Relaxed structures: Fm-3m NdSe(100) on I-42d CdSiAs2(101)

4 cells of NdSe(100) on 2 of CdSiAs2(101), with [001] along [010]; the film is strained by +4.2% and −0.9% in the plane and −0.1% along its normal. The learned potential PET-MAD placed the film on the substrate, for up to three pairs of terminations. DFT then relaxed up to 6 Å on each side of the interface, with the rest of the substrate held and the rest of the film rigid, and the same atoms of each slab alone.

The interface (40 As, 20 Cd, 16 Nd, 16 Se and 20 Si atoms), relaxed in r2SCAN+rVV10:
112
Lattice="5.8999 0 0 0 12.4103 0 0 0 50.4" pbc="T T F"
As 0.9 6.639 6.585
Cd 2.827 5.122 7.059
Cd 2.498 8.332 7.86
As 1.248 10.627 8.149
As 4.672 3.935 8.307
Si 0.032 5.946 8.656
As 1.67 1.82 9.069
Si 2.625 12.159 9.231
As 4.634 7.859 9.349
Si 3.009 3.571 9.991
Si 5.855 9.783 9.952
As 1.493 5.361 10.452
As 4.479 11.655 10.474
Cd 0.1 1.312 11.199
Cd 2.928 7.386 11.313
As 1.22 9.309 11.911
As 4.198 3.092 11.954
Cd 0 4.995 12.575
Cd 2.95 11.2 12.575
As 1.475 0.805 13.434
As 4.425 7.01 13.434
Si 2.95 2.593 13.873
Si 0 8.799 13.873
As 1.713 4.495 14.522
As 4.663 10.7 14.522
Si 0 0.192 15.171
Si 2.95 6.397 15.171
As 4.425 1.981 15.61
As 1.475 8.186 15.61
Cd 0 3.996 16.468
Cd 2.95 10.201 16.468
As 4.186 5.898 17.117
As 1.237 12.103 17.117
Cd 2.95 1.594 17.766
Cd 0 7.8 17.766
As 1.475 3.61 18.625
As 4.425 9.815 18.625
Si 2.95 5.398 19.064
Si 0 11.603 19.064
As 4.663 1.095 19.712
As 1.713 7.3 19.712
Si 0 2.997 20.361
Si 2.95 9.202 20.361
As 4.425 4.785 20.8
As 1.475 10.991 20.8
Cd 2.95 0.596 21.659
Cd 0 6.801 21.659
As 1.237 2.497 22.308
As 4.186 8.703 22.308
Cd 2.95 4.399 22.957
Cd 0 10.604 22.957
As 4.425 0.209 23.815
As 1.475 6.415 23.815
Si 0 1.998 24.254
Si 2.95 8.203 24.254
As 4.663 3.9 24.903
As 1.713 10.105 24.903
Si 0 5.802 25.552
Si 2.95 12.007 25.552
As 1.475 1.385 25.991
As 4.425 7.59 25.991
Cd 2.95 3.4 26.849
Cd 0 9.605 26.849
As 1.283 5.379 27.525
As 4.149 11.393 27.494
Cd 5.698 0.976 27.947
Cd 3.047 7.238 28.325
As 4.559 3.129 28.874
As 1.368 9.198 29.078
Si 0.068 4.915 29.514
Si 2.932 10.929 29.486
As 1.744 0.576 29.628
Si 2.99 2.437 30.424
As 4.689 6.681 30.456
Si 0.163 8.675 31.098
As 1.64 4.244 31.181
As 4.134 10.265 31.468
Cd 0.908 11.517 31.707
Cd 0.368 2.007 31.971
As 3.691 1.601 32.424
Nd 5.396 6.492 33.388
Nd 2.215 9.421 33.73
Nd 5.079 12.2 34.196
Nd 2.403 3.383 34.292
Se 2.414 6.445 34.407
Se 5.192 9.235 34.619
Se 5.373 3.744 34.688
Se 2.153 12.26 34.795
Se 5.217 0.133 37.394
Se 2.332 3.244 37.398
Se 2.291 9.414 37.439
Nd 5.278 3.296 37.535
Nd 2.323 6.37 37.502
Se 5.27 6.364 37.477
Nd 2.273 0.105 37.587
Nd 5.241 9.399 37.559
Se 2.306 0.133 40.459
Nd 5.257 0.135 40.501
Nd 2.307 3.238 40.501
Se 5.256 3.236 40.459
Se 2.306 6.338 40.459
Nd 5.257 6.34 40.501
Nd 2.307 9.443 40.501
Se 5.256 9.441 40.459
Nd 2.304 0.137 43.361
Nd 5.253 3.239 43.361
Nd 2.304 6.342 43.361
Nd 5.253 9.444 43.361
Se 5.254 0.137 43.671
Se 2.304 3.239 43.671
Se 5.254 6.342 43.671
Se 2.304 9.444 43.671

The slab of I-42d CdSiAs2(101) alone (40 As, 20 Cd and 20 Si atoms), relaxed in r2SCAN+rVV10:
80
Lattice="5.8999 0 0 0 12.4103 0 0 0 40.32" pbc="T T F"
As 0.9 6.639 7.032
Cd 2.827 5.122 7.507
Cd 2.498 8.332 8.307
As 1.248 10.627 8.597
As 4.672 3.935 8.754
Si 0.032 5.946 9.104
As 1.67 1.82 9.517
Si 2.625 12.159 9.678
As 4.634 7.859 9.796
Si 3.009 3.571 10.438
Si 5.855 9.783 10.4
As 1.493 5.361 10.899
As 4.479 11.655 10.921
Cd 0.1 1.312 11.646
Cd 2.928 7.386 11.76
As 4.198 3.092 12.402
As 1.22 9.309 12.359
Cd 0 4.995 13.023
Cd 2.95 11.2 13.023
As 1.475 0.805 13.882
As 4.425 7.01 13.882
Si 2.95 2.593 14.32
Si 0 8.799 14.32
As 1.713 4.495 14.969
As 4.663 10.7 14.969
Si 0 0.192 15.618
Si 2.95 6.397 15.618
As 4.425 1.981 16.057
As 1.475 8.186 16.057
Cd 0 3.996 16.916
Cd 2.95 10.201 16.916
As 4.186 5.898 17.565
As 1.237 12.103 17.565
Cd 2.95 1.594 18.213
Cd 0 7.8 18.213
As 1.475 3.61 19.072
As 4.425 9.815 19.072
Si 2.95 5.398 19.511
Si 0 11.603 19.511
As 4.663 1.095 20.16
As 1.713 7.3 20.16
Si 0 2.997 20.809
Si 2.95 9.202 20.809
As 4.425 4.785 21.248
As 1.475 10.991 21.248
Cd 2.95 0.596 22.106
Cd 0 6.801 22.106
As 1.237 2.497 22.755
As 4.186 8.703 22.755
Cd 2.95 4.399 23.404
Cd 0 10.604 23.404
As 4.425 0.209 24.262
As 1.475 6.415 24.262
Si 0 1.998 24.702
Si 2.95 8.203 24.702
As 4.663 3.9 25.35
As 1.713 10.105 25.35
Si 0 5.802 25.999
Si 2.95 12.007 25.999
As 1.475 1.385 26.438
As 4.425 7.59 26.438
Cd 2.95 3.4 27.297
Cd 0 9.605 27.297
As 1.247 5.308 27.925
As 4.169 11.502 27.963
Cd 5.891 1.007 28.567
Cd 3.058 7.076 28.674
As 4.445 3.024 29.419
As 1.554 9.156 29.402
Si 0.056 4.814 29.889
Si 2.898 11.048 29.909
As 1.666 0.534 30.555
Si 5.562 8.664 30.58
As 4.624 6.58 30.798
Si 2.978 2.44 31.208
As 1.725 4.454 31.568
As 4.197 10.18 31.695
Cd 5.421 0.081 32.027
Cd 5.774 3.29 32.837
As 3.834 1.778 33.3

The strained slab of Fm-3m NdSe(100) alone (16 Nd and 16 Se atoms), relaxed in r2SCAN+rVV10:
32
Lattice="5.8999 0 0 0 12.4103 0 0 0 23.04" pbc="T T F"
Se 2.297 0.115 6.932
Se 5.247 3.215 6.932
Se 2.297 6.32 6.932
Se 5.247 9.42 6.933
Nd 5.247 0.112 7.289
Nd 2.297 3.217 7.289
Nd 5.247 6.317 7.289
Nd 2.297 9.423 7.289
Nd 2.298 0.108 9.99
Nd 5.248 3.217 9.99
Nd 2.298 6.313 9.99
Nd 5.248 9.421 9.99
Se 5.248 0.113 10.127
Se 2.298 3.21 10.127
Se 5.248 6.318 10.127
Se 2.298 9.416 10.127
Se 2.298 0.106 13.012
Se 5.248 3.208 13.012
Se 2.298 6.311 13.012
Se 5.248 9.413 13.012
Nd 5.249 0.108 13.053
Nd 2.299 3.21 13.053
Nd 5.249 6.313 13.053
Nd 2.299 9.415 13.053
Nd 2.296 0.109 15.914
Nd 5.246 3.212 15.914
Nd 2.296 6.314 15.914
Nd 5.246 9.417 15.914
Se 5.246 0.11 16.224
Se 2.296 3.212 16.224
Se 5.246 6.315 16.224
Se 2.296 9.417 16.224
